Relaxed surfaces of Ir5Ge11O32 (Pmm2)

Miller indices refer to the conventional cell with roughly a = 6.3 Å, b = 3.0 Å, c = 25.1 Å. A slab's termination, or an adsorbate's site, needn't be the most stable one. Unless it was free, the lattice is the bulk crystal's, which may come from another functional.

A (001) slab (11 Ge, 5 Ir and 32 O atoms), relaxed in RPBE with the first 41 atoms held:
48
Lattice="3.0225 0 0 0 6.4286 0 0 0 39.3128" pbc="T T F"
O 1.511 0 5.904
Ge 0 0 6.983
O 0 2.033 6.961
O 0 4.396 6.961
Ge 1.511 3.214 7.231
O 1.511 0 8.375
O 1.511 3.214 9.081
Ge 1.511 0 10.307
O 0 1.238 10.304
Ge 0 3.214 10.302
O 0 5.191 10.304
O 1.511 3.214 11.522
O 1.511 0 12.257
Ge 0 0 13.478
O 0 1.977 13.473
Ge 1.511 3.214 13.464
O 0 4.451 13.473
O 1.511 0 14.703
O 1.511 3.214 15.414
Ge 0 3.214 16.624
Ge 1.511 0 16.655
O 0 1.237 16.654
O 0 5.191 16.654
O 1.511 3.214 17.847
O 1.511 0 18.61
Ge 0 0 19.829
O 0 1.919 19.849
O 0 4.509 19.849
Ir 1.511 3.214 19.862
O 1.511 0 21.069
O 1.511 3.214 21.822
Ir 1.511 0 23.115
O 0 1.263 23.109
Ir 0 3.214 23.116
O 0 5.166 23.109
O 1.511 3.214 24.416
O 1.511 0 25.113
Ir 0 0 26.418
O 0 1.943 26.432
Ir 1.511 3.214 26.424
O 0 4.486 26.432
O 1.511 0 27.743
O 1.511 3.214 28.449
Ge 1.511 0 29.571
O 0 1.184 29.855
Ge 0 3.214 29.854
O 0 5.245 29.855
O 1.511 3.214 30.922

A (001) slab with O added as an adsorbate (22 Ge, 10 Ir and 65 O atoms), relaxed in RPBE with the first 82 atoms held:
97
Lattice="6.045 0 0 0 6.4286 0 0 0 39.3128" pbc="T T F"
O 1.511 3.214 5.891
O 4.534 3.214 5.891
O 0 1.184 6.97
O 3.023 1.184 6.97
Ge 0 3.214 6.96
Ge 3.023 3.214 6.96
O 0 5.244 6.97
O 3.023 5.244 6.97
Ge 1.511 0 7.252
Ge 4.534 0 7.252
O 1.511 3.214 8.364
O 4.534 3.214 8.364
O 1.511 0 9.084
O 4.534 0 9.084
Ir 0 0 10.395
Ir 3.023 0 10.395
O 0 1.943 10.381
O 3.023 1.943 10.381
Ir 1.511 3.214 10.389
Ir 4.534 3.214 10.389
O 0 4.486 10.381
O 3.023 4.486 10.381
O 1.511 0 11.7
O 4.534 0 11.7
O 1.511 3.214 12.396
O 4.534 3.214 12.396
Ir 1.511 0 13.698
Ir 4.534 0 13.698
O 0 1.263 13.704
O 3.023 1.263 13.704
Ir 0 3.214 13.697
Ir 3.023 3.214 13.697
O 0 5.166 13.704
O 3.023 5.166 13.704
O 1.511 3.214 14.991
O 4.534 3.214 14.991
O 1.511 0 15.744
O 4.534 0 15.744
Ge 0 0 16.984
Ge 3.023 0 16.984
O 0 1.919 16.964
O 3.023 1.919 16.964
Ir 1.511 3.214 16.95
Ir 4.534 3.214 16.95
O 0 4.509 16.964
O 3.023 4.509 16.964
O 1.511 0 18.203
O 4.534 0 18.203
O 1.511 3.214 18.966
O 4.534 3.214 18.966
Ge 1.511 0 20.158
Ge 4.534 0 20.158
O 0 1.237 20.159
O 3.023 1.237 20.159
Ge 0 3.214 20.188
Ge 3.023 3.214 20.188
O 0 5.191 20.159
O 3.023 5.191 20.159
O 1.511 3.214 21.399
O 4.534 3.214 21.399
O 1.511 0 22.11
O 4.534 0 22.11
Ge 0 0 23.335
Ge 3.023 0 23.335
O 0 1.977 23.34
O 3.023 1.977 23.34
Ge 1.511 3.214 23.349
Ge 4.534 3.214 23.349
O 0 4.451 23.34
O 3.023 4.451 23.34
O 1.511 0 24.556
O 4.534 0 24.556
O 1.511 3.214 25.291
O 4.534 3.214 25.291
Ge 1.511 0 26.506
Ge 4.534 0 26.506
O 0 1.238 26.509
O 3.023 1.238 26.509
Ge 0 3.214 26.511
Ge 3.023 3.214 26.511
O 0 5.191 26.509
O 3.023 5.191 26.509
O 4.534 3.097 27.685
O 1.511 3.195 27.754
O 4.534 0.165 28.417
O 1.511 0.085 28.56
Ge 4.534 3.178 29.531
O 3.148 4.47 29.455
O 5.92 4.47 29.455
Ge 3.103 6.375 29.746
Ge 5.965 6.375 29.746
Ge 1.511 3.409 29.76
O 0.019 2.088 29.988
O 3.004 2.088 29.988
O 4.534 6.395 30.909
O 1.511 5.909 31.02
O 1.511 4.498 31.426

A (001) slab with O added as an adsorbate (22 Ge, 10 Ir and 65 O atoms), relaxed in RPBE with the first 82 atoms held:
97
Lattice="6.045 0 0 0 6.4286 0 0 0 39.3128" pbc="T T F"
O 1.511 0 5.904
O 4.534 0 5.904
Ge 0 0 6.983
Ge 3.023 0 6.983
O 0 2.033 6.961
O 3.023 2.033 6.961
O 0 4.396 6.961
O 3.023 4.396 6.961
Ge 1.511 3.214 7.231
Ge 4.534 3.214 7.231
O 1.511 0 8.375
O 4.534 0 8.375
O 1.511 3.214 9.081
O 4.534 3.214 9.081
Ge 1.511 0 10.307
Ge 4.534 0 10.307
O 0 1.238 10.304
O 3.023 1.238 10.304
Ge 0 3.214 10.302
Ge 3.023 3.214 10.302
O 0 5.191 10.304
O 3.023 5.191 10.304
O 1.511 3.214 11.522
O 4.534 3.214 11.522
O 1.511 0 12.257
O 4.534 0 12.257
Ge 0 0 13.478
Ge 3.023 0 13.478
O 0 1.977 13.473
O 3.023 1.977 13.473
Ge 1.511 3.214 13.464
Ge 4.534 3.214 13.464
O 0 4.451 13.473
O 3.023 4.451 13.473
O 1.511 0 14.703
O 4.534 0 14.703
O 1.511 3.214 15.414
O 4.534 3.214 15.414
Ge 0 3.214 16.624
Ge 3.023 3.214 16.624
Ge 1.511 0 16.655
Ge 4.534 0 16.655
O 0 1.237 16.654
O 3.023 1.237 16.654
O 0 5.191 16.654
O 3.023 5.191 16.654
O 1.511 3.214 17.847
O 4.534 3.214 17.847
O 1.511 0 18.61
O 4.534 0 18.61
Ge 0 0 19.829
Ge 3.023 0 19.829
O 0 1.919 19.849
O 3.023 1.919 19.849
O 0 4.509 19.849
O 3.023 4.509 19.849
Ir 1.511 3.214 19.862
Ir 4.534 3.214 19.862
O 1.511 0 21.069
O 4.534 0 21.069
O 1.511 3.214 21.822
O 4.534 3.214 21.822
Ir 1.511 0 23.115
Ir 4.534 0 23.115
O 0 1.263 23.109
O 3.023 1.263 23.109
Ir 0 3.214 23.116
Ir 3.023 3.214 23.116
O 0 5.166 23.109
O 3.023 5.166 23.109
O 1.511 3.214 24.416
O 4.534 3.214 24.416
O 1.511 0 25.113
O 4.534 0 25.113
Ir 0 0 26.418
Ir 3.023 0 26.418
O 0 1.943 26.432
O 3.023 1.943 26.432
Ir 1.511 3.214 26.424
Ir 4.534 3.214 26.424
O 0 4.486 26.432
O 3.023 4.486 26.432
O 4.534 0.126 27.696
O 1.511 0.016 27.754
O 4.534 3.017 28.43
O 1.511 3.104 28.558
O 3.145 5.135 29.441
O 5.923 5.135 29.441
Ge 4.534 0.002 29.525
Ge 3.1 3.233 29.755
Ge 5.967 3.233 29.755
Ge 1.511 6.201 29.751
O 0.022 1.091 29.993
O 3.001 1.091 29.993
O 4.534 3.217 30.915
O 1.511 3.694 31.021
O 1.511 5.109 31.418

A (001) slab with O added as an adsorbate (22 Ge, 10 Ir and 65 O atoms), relaxed in RPBE with the first 82 atoms held:
97
Lattice="6.045 0 0 0 6.4286 0 0 0 39.3128" pbc="T T F"
O 1.511 0 5.904
O 4.534 0 5.904
Ge 0 0 6.983
Ge 3.023 0 6.983
O 0 2.033 6.961
O 3.023 2.033 6.961
O 0 4.396 6.961
O 3.023 4.396 6.961
Ge 1.511 3.214 7.231
Ge 4.534 3.214 7.231
O 1.511 0 8.375
O 4.534 0 8.375
O 1.511 3.214 9.081
O 4.534 3.214 9.081
Ge 1.511 0 10.307
Ge 4.534 0 10.307
O 0 1.238 10.304
O 3.023 1.238 10.304
Ge 0 3.214 10.302
Ge 3.023 3.214 10.302
O 0 5.191 10.304
O 3.023 5.191 10.304
O 1.511 3.214 11.522
O 4.534 3.214 11.522
O 1.511 0 12.257
O 4.534 0 12.257
Ge 0 0 13.478
Ge 3.023 0 13.478
O 0 1.977 13.473
O 3.023 1.977 13.473
Ge 1.511 3.214 13.464
Ge 4.534 3.214 13.464
O 0 4.451 13.473
O 3.023 4.451 13.473
O 1.511 0 14.703
O 4.534 0 14.703
O 1.511 3.214 15.414
O 4.534 3.214 15.414
Ge 0 3.214 16.624
Ge 3.023 3.214 16.624
Ge 1.511 0 16.655
Ge 4.534 0 16.655
O 0 1.237 16.654
O 3.023 1.237 16.654
O 0 5.191 16.654
O 3.023 5.191 16.654
O 1.511 3.214 17.847
O 4.534 3.214 17.847
O 1.511 0 18.61
O 4.534 0 18.61
Ge 0 0 19.829
Ge 3.023 0 19.829
O 0 1.919 19.849
O 3.023 1.919 19.849
O 0 4.509 19.849
O 3.023 4.509 19.849
Ir 1.511 3.214 19.862
Ir 4.534 3.214 19.862
O 1.511 0 21.069
O 4.534 0 21.069
O 1.511 3.214 21.822
O 4.534 3.214 21.822
Ir 1.511 0 23.115
Ir 4.534 0 23.115
O 0 1.263 23.109
O 3.023 1.263 23.109
Ir 0 3.214 23.116
Ir 3.023 3.214 23.116
O 0 5.166 23.109
O 3.023 5.166 23.109
O 1.511 3.214 24.416
O 4.534 3.214 24.416
O 1.511 0 25.113
O 4.534 0 25.113
Ir 0 0 26.418
Ir 3.023 0 26.418
O 0 1.943 26.432
O 3.023 1.943 26.432
Ir 1.511 3.214 26.424
Ir 4.534 3.214 26.424
O 0 4.486 26.432
O 3.023 4.486 26.432
O 1.511 0 27.657
O 4.534 0 27.697
O 1.511 3.214 28.378
O 4.534 3.214 28.4
Ge 4.534 0 29.568
O 3.059 1.206 29.77
O 6.009 1.206 29.77
O 3.059 5.223 29.77
O 6.009 5.223 29.77
Ge 3.044 3.214 29.875
Ge 6.024 3.214 29.875
Ge 1.511 0 30.223
O 1.511 3.214 30.873
O 4.534 3.214 30.925
O 1.511 0 31.959

A (001) slab (22 Ge, 10 Ir and 64 O atoms), relaxed in RPBE with the first 82 atoms held:
96
Lattice="6.045 0 0 0 6.4286 0 0 0 39.3128" pbc="T T F"
O 1.511 3.214 5.891
O 4.534 3.214 5.891
O 0 1.184 6.97
O 3.023 1.184 6.97
Ge 0 3.214 6.96
Ge 3.023 3.214 6.96
O 0 5.244 6.97
O 3.023 5.244 6.97
Ge 1.511 0 7.252
Ge 4.534 0 7.252
O 1.511 3.214 8.364
O 4.534 3.214 8.364
O 1.511 0 9.084
O 4.534 0 9.084
Ir 0 0 10.395
Ir 3.023 0 10.395
O 0 1.943 10.381
O 3.023 1.943 10.381
Ir 1.511 3.214 10.389
Ir 4.534 3.214 10.389
O 0 4.486 10.381
O 3.023 4.486 10.381
O 1.511 0 11.7
O 4.534 0 11.7
O 1.511 3.214 12.396
O 4.534 3.214 12.396
Ir 1.511 0 13.698
Ir 4.534 0 13.698
O 0 1.263 13.704
O 3.023 1.263 13.704
Ir 0 3.214 13.697
Ir 3.023 3.214 13.697
O 0 5.166 13.704
O 3.023 5.166 13.704
O 1.511 3.214 14.991
O 4.534 3.214 14.991
O 1.511 0 15.744
O 4.534 0 15.744
Ge 0 0 16.984
Ge 3.023 0 16.984
O 0 1.919 16.964
O 3.023 1.919 16.964
Ir 1.511 3.214 16.95
Ir 4.534 3.214 16.95
O 0 4.509 16.964
O 3.023 4.509 16.964
O 1.511 0 18.203
O 4.534 0 18.203
O 1.511 3.214 18.966
O 4.534 3.214 18.966
Ge 1.511 0 20.158
Ge 4.534 0 20.158
O 0 1.237 20.159
O 3.023 1.237 20.159
Ge 0 3.214 20.188
Ge 3.023 3.214 20.188
O 0 5.191 20.159
O 3.023 5.191 20.159
O 1.511 3.214 21.399
O 4.534 3.214 21.399
O 1.511 0 22.11
O 4.534 0 22.11
Ge 0 0 23.335
Ge 3.023 0 23.335
O 0 1.977 23.34
O 3.023 1.977 23.34
Ge 1.511 3.214 23.349
Ge 4.534 3.214 23.349
O 0 4.451 23.34
O 3.023 4.451 23.34
O 1.511 0 24.556
O 4.534 0 24.556
O 1.511 3.214 25.291
O 4.534 3.214 25.291
Ge 1.511 0 26.506
Ge 4.534 0 26.506
O 0 1.238 26.509
O 3.023 1.238 26.509
Ge 0 3.214 26.511
Ge 3.023 3.214 26.511
O 0 5.191 26.509
O 3.023 5.191 26.509
O 1.511 3.218 27.738
O 4.534 3.219 27.737
O 4.534 0.003 28.437
O 1.511 6.427 28.437
Ge 1.511 3.219 29.587
Ge 4.534 3.217 29.587
Ge 0 0.004 29.831
Ge 3.023 0.004 29.831
O 0 2.036 29.854
O 3.023 2.036 29.854
O 0 4.399 29.856
O 3.023 4.399 29.856
O 1.511 0.004 30.909
O 4.534 0.006 30.909

A (001) slab with Cl added as an adsorbate (1 Cl, 22 Ge, 10 Ir and 64 O atoms), relaxed in RPBE with the first 82 atoms held:
97
Lattice="6.045 0 0 0 6.4286 0 0 0 39.3128" pbc="T T F"
O 1.511 0 5.904
O 4.534 0 5.904
Ge 0 0 6.983
Ge 3.023 0 6.983
O 0 2.033 6.961
O 3.023 2.033 6.961
O 0 4.396 6.961
O 3.023 4.396 6.961
Ge 1.511 3.214 7.231
Ge 4.534 3.214 7.231
O 1.511 0 8.375
O 4.534 0 8.375
O 1.511 3.214 9.081
O 4.534 3.214 9.081
Ge 1.511 0 10.307
Ge 4.534 0 10.307
O 0 1.238 10.304
O 3.023 1.238 10.304
Ge 0 3.214 10.302
Ge 3.023 3.214 10.302
O 0 5.191 10.304
O 3.023 5.191 10.304
O 1.511 3.214 11.522
O 4.534 3.214 11.522
O 1.511 0 12.257
O 4.534 0 12.257
Ge 0 0 13.478
Ge 3.023 0 13.478
O 0 1.977 13.473
O 3.023 1.977 13.473
Ge 1.511 3.214 13.464
Ge 4.534 3.214 13.464
O 0 4.451 13.473
O 3.023 4.451 13.473
O 1.511 0 14.703
O 4.534 0 14.703
O 1.511 3.214 15.414
O 4.534 3.214 15.414
Ge 0 3.214 16.624
Ge 3.023 3.214 16.624
Ge 1.511 0 16.655
Ge 4.534 0 16.655
O 0 1.237 16.654
O 3.023 1.237 16.654
O 0 5.191 16.654
O 3.023 5.191 16.654
O 1.511 3.214 17.847
O 4.534 3.214 17.847
O 1.511 0 18.61
O 4.534 0 18.61
Ge 0 0 19.829
Ge 3.023 0 19.829
O 0 1.919 19.849
O 3.023 1.919 19.849
O 0 4.509 19.849
O 3.023 4.509 19.849
Ir 1.511 3.214 19.862
Ir 4.534 3.214 19.862
O 1.511 0 21.069
O 4.534 0 21.069
O 1.511 3.214 21.822
O 4.534 3.214 21.822
Ir 1.511 0 23.115
Ir 4.534 0 23.115
O 0 1.263 23.109
O 3.023 1.263 23.109
Ir 0 3.214 23.116
Ir 3.023 3.214 23.116
O 0 5.166 23.109
O 3.023 5.166 23.109
O 1.511 3.214 24.416
O 4.534 3.214 24.416
O 1.511 0 25.113
O 4.534 0 25.113
Ir 0 0 26.418
Ir 3.023 0 26.418
O 0 1.943 26.432
O 3.023 1.943 26.432
Ir 1.511 3.214 26.424
Ir 4.534 3.214 26.424
O 0 4.486 26.432
O 3.023 4.486 26.432
O 1.511 0 27.681
O 4.534 0 27.7
O 1.511 3.214 28.394
O 4.534 3.214 28.414
Ge 4.534 0 29.55
O 3.052 1.2 29.772
O 6.016 1.2 29.772
O 3.052 5.229 29.772
O 6.016 5.229 29.772
Ge 3.038 3.214 29.851
Ge 6.03 3.214 29.851
Ge 1.511 0 30.092
O 1.511 3.214 30.869
O 4.534 3.214 30.912
Cl 1.511 0 32.26
